Relaxed surfaces of Al3Sn2Rh4 (I4/mmm)

Miller indices refer to the conventional cell with roughly a = 3.1 Å, c = 28.9 Å. A slab's termination, or an adsorbate's site, needn't be the most stable one. Unless it was free, the lattice is the bulk crystal's, which may come from another functional.

A (001) slab (3 Al, 4 Rh and 2 Sn atoms), relaxed in r2SCAN:
9
Lattice="3.0146 0 0 0 3.0146 0 0 0 26.8828" pbc="T T F"
Sn 0 0 7.086
Rh 1.507 1.507 9.036
Al 0 0 10.439
Rh 1.507 1.507 11.972
Al 0 0 13.441
Rh 1.507 1.507 14.911
Al 0 0 16.444
Rh 1.507 1.507 17.847
Sn 0 0 19.796
